Relaxed structures: P6/mmm AlB2(10-12) on I41md NbAs(001)

5 cells of AlB2(10-12) on 8 of NbAs(001), with [4-2-2-3] along [010]; the film is strained by +3.4% and +0.9% in the plane and −0.6% along its normal. The learned potential PET-MAD placed the film on the substrate, for up to three pairs of terminations. DFT then relaxed up to 6 Å on each side of the interface, with the rest of the substrate held and the rest of the film rigid, and the same atoms of each slab alone.

The interface (40 Al, 32 As, 80 B and 32 Nb atoms), relaxed in r2SCAN+rVV10:
184
Lattice="6.9071 0 0 0 13.8142 0 0 0 34.56" pbc="T T F"
As 1.724 1.72 6.525
As 5.178 1.72 6.525
As 1.724 5.173 6.525
As 5.178 5.173 6.525
As 1.724 8.627 6.525
As 5.178 8.627 6.525
As 1.724 12.081 6.525
As 5.178 12.081 6.525
Nb 0 3.447 7.449
Nb 3.454 3.447 7.449
Nb 0 6.901 7.449
Nb 3.454 6.901 7.449
Nb 0 10.354 7.449
Nb 3.454 10.354 7.449
Nb 0 13.808 7.449
Nb 3.454 13.808 7.449
As 0.001 1.72 9.448
As 3.454 1.72 9.448
As 0.001 5.173 9.448
As 3.454 5.173 9.448
As 0.001 8.627 9.448
As 3.454 8.627 9.448
As 0.001 12.081 9.448
As 3.454 12.081 9.448
Nb 1.728 3.448 10.421
Nb 5.182 3.448 10.421
Nb 1.728 6.902 10.421
Nb 5.182 6.902 10.421
Nb 1.728 10.355 10.421
Nb 5.182 10.355 10.421
Nb 1.728 13.809 10.421
Nb 5.182 13.809 10.421
As 3.457 0.001 12.374
As 3.448 3.459 12.38
As 6.895 3.473 12.378
As 0.003 6.917 12.393
As 3.448 6.915 12.391
As 3.461 10.339 12.373
As 0.007 10.353 12.392
As 0.007 13.795 12.374
Nb 5.186 1.706 13.339
Nb 1.709 1.75 13.311
Nb 1.754 12.05 13.337
Nb 1.72 5.201 13.381
Nb 5.162 5.185 13.355
Nb 1.738 8.629 13.403
Nb 5.193 8.651 13.362
Nb 5.175 12.085 13.357
As 1.775 13.794 15.193
As 5.104 3.385 15.285
As 1.616 3.475 15.329
As 5.16 6.942 15.281
As 5.127 10.392 15.348
As 5.253 0.003 15.37
As 1.9 10.347 15.363
As 1.641 6.91 15.473
Nb 0.109 12.065 16.125
Nb 3.391 1.69 16.214
Nb 3.41 5.21 16.202
Nb 6.702 5.121 16.277
Nb 6.903 8.769 16.269
Nb 0.093 1.667 16.375
Nb 3.467 12.172 16.356
Nb 3.739 8.581 16.797
B 1.611 13.14 17.781
B 0.16 10.421 17.902
B 4.668 4.936 17.97
B 5.753 7.666 17.96
B 1.682 1.132 18.129
B 3.182 2.137 18.237
B 3.221 3.864 18.208
B 4.38 6.651 18.215
B 5.703 9.373 18.239
Al 5.344 2.886 18.329
B 0.281 12.116 18.353
Al 3.771 0.035 18.567
Al 2.253 11.076 18.605
Al 1.054 8.341 18.686
B 0.277 1.82 18.94
Al 6.563 5.628 18.852
B 4.32 10.1 18.931
B 1.732 4.607 18.976
B 3.05 7.335 19.088
B 5.79 12.828 19.087
B 3.1 9.02 19.55
B 4.421 11.793 19.463
B 5.891 0.702 19.555
B 0.425 3.501 19.603
B 1.769 6.268 19.598
Al 1.036 13.527 19.93
Al 3.829 5.236 19.984
Al 5.147 8.012 20.021
Al 6.465 10.746 19.981
Al 2.353 2.516 20.078
B 4.566 1.4 20.458
B 0.446 6.909 20.546
B 1.802 9.675 20.514
B 3.177 12.432 20.507
B 6.016 4.122 20.551
B 3.236 0.318 20.954
B 4.654 3.083 20.984
B 6.014 5.845 21.006
B 0.463 8.624 20.957
B 1.837 11.38 20.954
Al 6.695 2.022 21.312
Al 3.904 10.347 21.338
Al 1.209 4.786 21.381
Al 2.574 7.576 21.374
Al 5.321 13.12 21.358
B 1.901 0.991 21.823
B 3.303 3.756 21.837
B 4.665 6.517 21.843
B 6.024 9.287 21.817
B 0.508 12.047 21.828
B 1.959 2.692 22.324
B 3.328 5.458 22.304
B 4.704 8.221 22.304
B 6.071 10.998 22.275
B 0.563 13.746 22.299
Al 4.063 1.646 22.755
Al 5.445 4.409 22.755
Al 6.826 7.171 22.755
Al 1.3 9.934 22.755
Al 2.682 12.697 22.755
B 6.168 0.59 23.211
B 0.643 3.353 23.211
B 2.024 6.116 23.211
B 3.406 8.879 23.211
B 4.787 11.642 23.211
B 6.223 2.292 23.678
B 0.697 5.055 23.678
B 2.078 7.818 23.678
B 3.46 10.58 23.678
B 4.841 13.343 23.678
Al 1.422 1.237 24.125
Al 2.803 4 24.125
Al 4.185 6.763 24.125
Al 5.566 9.526 24.125
Al 0.041 12.289 24.125
B 3.507 0.196 24.555
B 4.888 2.959 24.555
B 6.27 5.722 24.555
B 0.744 8.485 24.555
B 2.125 11.248 24.555
B 3.549 1.904 24.986
B 4.93 4.667 24.986
B 6.312 7.429 24.986
B 0.786 10.192 24.986
B 2.167 12.955 24.986
Al 5.696 0.827 25.451
Al 0.17 3.59 25.451
Al 1.552 6.353 25.451
Al 2.933 9.116 25.451
Al 4.315 11.879 25.451
B 2.268 2.544 25.943
B 3.649 5.307 25.943
B 5.03 8.069 25.943
B 6.412 10.832 25.943
B 0.886 13.595 25.943
B 0.972 1.468 26.437
B 2.353 4.231 26.437
B 3.734 6.994 26.437
B 5.116 9.756 26.437
B 6.497 12.519 26.437
Al 3.103 0.401 26.942
Al 4.485 3.164 26.942
Al 5.866 5.926 26.942
Al 0.34 8.689 26.942
Al 1.722 11.452 26.942
B 6.492 2.158 27.318
B 0.966 4.921 27.318
B 2.348 7.684 27.318
B 3.729 10.447 27.318
B 5.11 13.21 27.318
B 5.131 1.112 27.564
B 6.512 3.875 27.564
B 0.987 6.638 27.564
B 2.368 9.4 27.564
B 3.749 12.163 27.564
Al 0.218 0.121 28.2
Al 1.599 2.884 28.2
Al 2.981 5.646 28.2
Al 4.362 8.409 28.2
Al 5.744 11.172 28.2

The strained slab of P6/mmm AlB2(10-12) alone (40 Al and 80 B atoms), relaxed in r2SCAN+rVV10:
120
Lattice="6.9071 0 0 0 13.8142 0 0 0 24" pbc="T T F"
B 3.107 2.182 6.896
B 4.488 4.944 6.897
B 5.869 7.708 6.897
B 0.344 10.472 6.897
B 1.726 13.234 6.896
B 1.722 1.145 7.192
B 3.103 3.907 7.192
B 4.485 6.67 7.191
B 5.867 9.434 7.191
B 0.341 12.197 7.191
Al 3.757 0.131 7.361
Al 5.139 2.893 7.361
Al 6.52 5.657 7.361
Al 0.994 8.42 7.361
Al 2.376 11.183 7.361
B 0.297 1.855 8.015
B 1.679 4.619 8.015
B 3.06 7.381 8.014
B 4.441 10.143 8.015
B 5.822 12.906 8.015
B 5.872 0.793 8.502
B 0.346 3.556 8.502
B 1.727 6.319 8.503
B 3.108 9.082 8.503
B 4.49 11.844 8.503
Al 2.366 2.552 8.896
Al 3.747 5.315 8.896
Al 5.129 8.078 8.896
Al 6.51 10.841 8.896
Al 0.985 13.604 8.896
B 4.575 1.439 9.457
B 5.956 4.202 9.457
B 0.43 6.965 9.457
B 1.812 9.729 9.457
B 3.194 12.491 9.457
B 3.218 0.388 9.886
B 4.6 3.151 9.886
B 5.981 5.913 9.886
B 0.455 8.676 9.886
B 1.837 11.44 9.886
Al 6.676 2.118 10.247
Al 1.15 4.88 10.247
Al 2.531 7.643 10.247
Al 3.913 10.406 10.247
Al 5.294 13.169 10.247
B 1.902 1.05 10.767
B 3.284 3.812 10.767
B 4.665 6.575 10.767
B 6.046 9.338 10.767
B 0.521 12.101 10.767
B 1.932 2.76 11.216
B 3.313 5.523 11.216
B 4.695 8.286 11.216
B 6.076 11.049 11.216
B 0.55 13.812 11.216
Al 4.047 1.706 11.661
Al 5.429 4.469 11.661
Al 6.81 7.232 11.661
Al 1.284 9.995 11.661
Al 2.666 12.758 11.661
B 6.152 0.651 12.117
B 0.627 3.414 12.117
B 2.008 6.177 12.117
B 3.39 8.94 12.117
B 4.771 11.702 12.117
B 6.207 2.353 12.584
B 0.681 5.115 12.584
B 2.062 7.878 12.584
B 3.444 10.641 12.584
B 4.825 13.404 12.584
Al 1.406 1.298 13.031
Al 2.788 4.061 13.031
Al 4.169 6.824 13.031
Al 5.55 9.587 13.031
Al 0.025 12.349 13.031
B 3.491 0.257 13.461
B 4.872 3.02 13.461
B 6.254 5.783 13.461
B 0.728 8.545 13.461
B 2.109 11.308 13.461
B 3.533 1.964 13.892
B 4.914 4.727 13.892
B 6.296 7.49 13.892
B 0.77 10.253 13.892
B 2.152 13.016 13.892
Al 5.68 0.888 14.357
Al 0.155 3.651 14.357
Al 1.536 6.414 14.357
Al 2.917 9.177 14.357
Al 4.299 11.939 14.357
B 2.252 2.604 14.849
B 3.633 5.367 14.849
B 5.014 8.13 14.849
B 6.396 10.893 14.849
B 0.87 13.656 14.849
B 0.956 1.529 15.343
B 2.337 4.292 15.343
B 3.719 7.054 15.343
B 5.1 9.817 15.343
B 6.481 12.58 15.343
Al 3.087 0.461 15.848
Al 4.469 3.224 15.848
Al 5.85 5.987 15.848
Al 0.324 8.75 15.848
Al 1.706 11.513 15.848
B 6.476 2.219 16.224
B 0.95 4.982 16.224
B 2.332 7.745 16.224
B 3.713 10.507 16.224
B 5.095 13.27 16.224
B 5.115 1.173 16.47
B 6.496 3.936 16.47
B 0.971 6.698 16.47
B 2.352 9.461 16.47
B 3.734 12.224 16.47
Al 0.202 0.181 17.106
Al 1.583 2.944 17.106
Al 2.965 5.707 17.106
Al 4.346 8.47 17.106
Al 5.728 11.233 17.106

The interface (40 Al, 32 As, 80 B and 32 Nb atoms), relaxed in r2SCAN+rVV10:
184
Lattice="6.9071 0 0 0 13.8142 0 0 0 35.84" pbc="T T F"
As 1.724 1.72 7.125
As 5.178 1.72 7.125
As 1.724 5.173 7.125
As 5.178 5.173 7.125
As 1.724 8.627 7.125
As 5.178 8.627 7.125
As 1.724 12.081 7.125
As 5.178 12.081 7.125
Nb 0 3.447 8.049
Nb 3.454 3.447 8.049
Nb 0 6.901 8.049
Nb 3.454 6.901 8.049
Nb 0 10.354 8.049
Nb 3.454 10.354 8.049
Nb 0 13.808 8.049
Nb 3.454 13.808 8.049
As 0.001 1.72 10.048
As 3.454 1.72 10.048
As 0.001 5.173 10.048
As 3.454 5.173 10.048
As 0.001 8.627 10.048
As 3.454 8.627 10.048
As 0.001 12.081 10.048
As 3.454 12.081 10.048
Nb 1.728 3.448 11.021
Nb 5.182 3.448 11.021
Nb 1.728 6.902 11.021
Nb 5.182 6.902 11.021
Nb 1.728 10.355 11.021
Nb 5.182 10.355 11.021
Nb 1.728 13.809 11.021
Nb 5.182 13.809 11.021
As 3.456 3.455 12.978
As 6.902 3.463 12.979
As 3.455 6.907 12.987
As 6.899 6.89 12.974
As 0 10.337 12.974
As 3.463 10.332 12.99
As 0.006 13.805 12.974
As 3.458 13.801 12.974
Nb 1.724 1.734 13.934
Nb 5.184 1.711 13.937
Nb 1.717 5.191 13.942
Nb 1.734 12.072 13.938
Nb 5.199 12.066 13.945
Nb 5.17 5.188 13.962
Nb 1.711 8.605 13.957
Nb 5.203 8.597 13.987
As 5.164 3.43 15.886
As 1.713 3.52 15.91
As 1.693 10.349 15.883
As 5.232 10.33 15.924
As 1.766 13.807 15.872
As 5.217 13.783 15.898
As 1.602 6.847 15.954
As 5.18 6.878 15.985
Nb 0.017 1.713 16.665
Nb 3.383 8.602 16.669
Nb 3.438 1.735 16.786
Nb 3.497 12.1 16.824
Nb 3.499 5.157 16.93
Nb 0.105 12.06 16.993
Nb 6.899 8.625 17.1
Nb 6.747 5.09 17.175
Al 2.41 10.518 18.527
Al 1.858 6.297 18.633
Al 5.486 2.564 18.672
Al 1.456 2.82 18.655
Al 5.157 10.935 18.759
Al 0.089 0.222 18.895
B 4.906 4.633 18.93
Al 4.335 8.111 18.913
B 0.407 10.179 18.922
B 2.035 12.769 18.892
Al 4.185 13.604 18.869
B 3.462 1.739 19.11
B 6.47 7.192 19.092
B 3.562 3.504 19.321
B 0.719 11.798 19.491
B 2.22 0.616 19.607
B 5.047 6.199 19.621
B 6.314 8.963 19.583
Al 1.563 8.414 19.901
Al 0.045 4.924 19.982
B 2.306 4.075 20.458
B 6.373 12.397 20.546
B 0.953 1.255 20.606
B 3.731 6.825 20.612
B 4.999 9.573 20.551
B 0.98 2.998 20.948
B 2.313 5.782 20.906
B 6.448 0.265 21.015
B 3.681 8.53 21.014
B 5.043 11.324 20.961
Al 3.156 1.862 21.311
Al 4.406 4.688 21.25
Al 0.232 10.345 21.335
Al 1.781 12.937 21.296
Al 5.918 7.447 21.388
B 6.518 3.668 21.836
B 2.319 9.221 21.84
B 5.135 0.926 21.912
B 1.029 6.411 21.919
B 3.738 11.965 21.888
B 5.168 2.636 22.301
B 6.579 5.377 22.33
B 1.02 8.123 22.331
B 2.383 10.92 22.305
B 3.8 13.676 22.35
Al 0.34 1.573 22.733
Al 1.769 4.304 22.718
Al 4.466 9.911 22.715
Al 5.849 12.658 22.722
Al 3.128 7.097 22.754
B 2.478 0.516 23.246
B 3.847 3.297 23.202
B 5.241 6.042 23.214
B 6.604 8.812 23.212
B 1.074 11.579 23.219
B 2.509 2.232 23.668
B 3.89 4.995 23.668
B 5.272 7.758 23.668
B 6.653 10.521 23.668
B 1.128 13.284 23.668
Al 4.609 1.183 24.129
Al 5.991 3.946 24.129
Al 0.465 6.709 24.129
Al 1.846 9.472 24.129
Al 3.228 12.235 24.129
B 6.728 0.123 24.576
B 1.202 2.886 24.576
B 2.583 5.649 24.576
B 3.965 8.412 24.576
B 5.346 11.174 24.576
B 6.772 1.829 25.047
B 1.246 4.592 25.047
B 2.627 7.355 25.047
B 4.009 10.118 25.047
B 5.39 12.881 25.047
Al 1.975 0.773 25.509
Al 3.356 3.536 25.509
Al 4.738 6.299 25.509
Al 6.119 9.062 25.509
Al 0.593 11.825 25.509
B 5.428 2.501 25.893
B 6.81 5.264 25.893
B 1.284 8.027 25.893
B 2.665 10.789 25.893
B 4.047 13.552 25.893
B 4.09 1.445 26.335
B 5.471 4.208 26.335
B 6.853 6.971 26.335
B 1.327 9.734 26.335
B 2.708 12.497 26.335
Al 6.334 0.318 26.849
Al 0.808 3.081 26.849
Al 2.189 5.844 26.849
Al 3.571 8.607 26.849
Al 4.952 11.37 26.849
B 2.826 2.074 27.339
B 4.207 4.837 27.339
B 5.588 7.6 27.339
B 0.063 10.363 27.339
B 1.444 13.125 27.339
B 1.528 0.998 27.82
B 2.91 3.76 27.82
B 4.291 6.523 27.82
B 5.672 9.286 27.82
B 0.147 12.049 27.82
Al 5.029 2.704 28.2
Al 6.411 5.466 28.2
Al 0.885 8.229 28.2
Al 2.267 10.992 28.2
Al 3.648 13.755 28.2
B 0.112 1.703 28.669
B 1.494 4.466 28.669
B 2.875 7.228 28.669
B 4.257 9.991 28.669
B 5.638 12.754 28.669
B 5.662 0.656 28.895
B 0.136 3.419 28.895
B 1.517 6.182 28.895
B 2.899 8.945 28.895
B 4.28 11.707 28.895

The strained slab of P6/mmm AlB2(10-12) alone (40 Al and 80 B atoms), relaxed in r2SCAN+rVV10:
120
Lattice="6.9071 0 0 0 13.8142 0 0 0 24" pbc="T T F"
Al 5.393 2.414 6.779
Al 6.771 5.178 6.767
Al 1.246 7.942 6.766
Al 2.633 10.702 6.785
Al 4.006 13.468 6.76
Al 1.33 2.724 7.049
Al 2.705 5.477 7.049
Al 4.098 8.257 7.048
Al 5.467 10.998 7.05
Al 6.856 13.779 7.05
B 3.375 1.695 7.204
B 4.756 4.458 7.204
B 6.138 7.22 7.203
B 0.613 9.983 7.204
B 1.993 12.747 7.204
B 2.175 0.568 7.759
B 3.556 3.33 7.76
B 4.935 6.095 7.758
B 6.322 8.854 7.761
B 0.789 11.62 7.757
B 0.938 1.184 8.808
B 2.319 3.946 8.809
B 3.698 6.711 8.804
B 5.085 9.471 8.812
B 6.459 12.237 8.803
B 6.479 0.143 9.214
B 0.954 2.905 9.215
B 2.336 5.668 9.214
B 3.717 8.43 9.213
B 5.099 11.194 9.215
Al 3.153 1.802 9.543
Al 4.535 4.566 9.542
Al 5.916 7.329 9.543
Al 0.39 10.09 9.543
Al 1.772 12.855 9.542
B 5.143 0.805 10.101
B 6.524 3.568 10.1
B 0.999 6.33 10.1
B 2.38 9.093 10.1
B 3.761 11.855 10.1
B 5.189 2.515 10.544
B 6.571 5.278 10.543
B 1.045 8.041 10.544
B 2.426 10.804 10.543
B 3.808 13.566 10.543
Al 0.338 1.485 10.93
Al 1.72 4.248 10.93
Al 3.101 7.011 10.93
Al 4.483 9.774 10.93
Al 5.864 12.537 10.93
B 2.48 0.412 11.447
B 3.861 3.175 11.447
B 5.242 5.938 11.446
B 6.625 8.7 11.448
B 1.098 11.464 11.445
B 2.516 2.127 11.879
B 3.898 4.89 11.879
B 5.279 7.652 11.879
B 6.66 10.415 11.879
B 1.135 13.178 11.879
Al 4.616 1.078 12.34
Al 5.998 3.841 12.34
Al 0.472 6.603 12.34
Al 1.854 9.366 12.34
Al 3.235 12.129 12.34
B 6.735 0.017 12.786
B 1.209 2.78 12.786
B 2.591 5.543 12.786
B 3.972 8.306 12.786
B 5.353 11.069 12.786
B 6.779 1.724 13.257
B 1.253 4.487 13.257
B 2.635 7.25 13.257
B 4.016 10.012 13.257
B 5.397 12.775 13.257
Al 1.982 0.668 13.719
Al 3.363 3.431 13.719
Al 4.745 6.194 13.719
Al 6.126 8.956 13.719
Al 0.6 11.719 13.719
B 5.435 2.395 14.104
B 6.817 5.158 14.104
B 1.291 7.921 14.104
B 2.672 10.684 14.104
B 4.054 13.447 14.104
B 4.097 1.34 14.546
B 5.479 4.103 14.546
B 6.86 6.865 14.546
B 1.334 9.628 14.546
B 2.716 12.391 14.546
Al 6.341 0.213 15.059
Al 0.815 2.975 15.059
Al 2.196 5.738 15.059
Al 3.578 8.501 15.059
Al 4.959 11.264 15.059
B 2.833 1.968 15.55
B 4.214 4.731 15.55
B 5.596 7.494 15.55
B 0.07 10.257 15.55
B 1.451 13.02 15.55
B 1.535 0.892 16.03
B 2.917 3.655 16.03
B 4.298 6.418 16.03
B 5.68 9.181 16.03
B 0.154 11.943 16.03
Al 5.037 2.598 16.411
Al 6.418 5.361 16.411
Al 0.892 8.124 16.411
Al 2.274 10.886 16.411
Al 3.655 13.649 16.411
B 0.12 1.597 16.879
B 1.501 4.36 16.879
B 2.882 7.123 16.879
B 4.264 9.886 16.879
B 5.645 12.648 16.879
B 5.669 0.551 17.106
B 0.143 3.313 17.106
B 1.524 6.076 17.106
B 2.906 8.839 17.106
B 4.287 11.602 17.106
